Relaxed crystal structures

FeCo14Ga (Cmmm), relaxed in r2SCAN:
{"group": "Cmmm", "cell": {"a": 5.627, "b": 7.964, "c": 7.972}, "sites": [["Fe", "2a", 0, 0, 0], ["Co", "2c", 0.5, 0, 0.5], ["Co", "2d", 0, 0, 0.5], ["Co", "4e", 0.25, 0.25, 0], ["Co", "4f", 0.25, 0.25, 0.5], ["Co", "8n", 0, 0.2515, 0.2518], ["Co", "8o", 0.2451, 0, 0.2533], ["Ga", "2b", 0.5, 0, 0]]}

V12FeGa3 (Pmmm), relaxed in r2SCAN:
{"group": "Pmmm", "cell": {"a": 4.703, "b": 4.739, "c": 9.469}, "sites": [["V", "2i", 0.2574, 0, 0], ["V", "2j", 0.2487, 0, 0.5], ["V", "2r", 0, 0.5, 0.1164], ["V", "2r", 0, 0.5, 0.3692], ["V", "4v", 0.5, 0.258, 0.2444], ["Fe", "1f", 0.5, 0.5, 0], ["Ga", "1h", 0.5, 0.5, 0.5], ["Ga", "2q", 0, 0, 0.2495]]}

Fe5Ga2Si (R-3m), no spin, relaxed in r2SCAN:
{"group": "R-3m", "cell": {"a": 3.937, "c": 19.418}, "sites": [["Fe", "3a", 0, 0, 0], ["Fe", "6c", 0, 0, 0.1258], ["Fe", "6c", 0, 0, 0.3756], ["Ga", "6c", 0, 0, 0.2525], ["Si", "3b", 0, 0, 0.5]]}
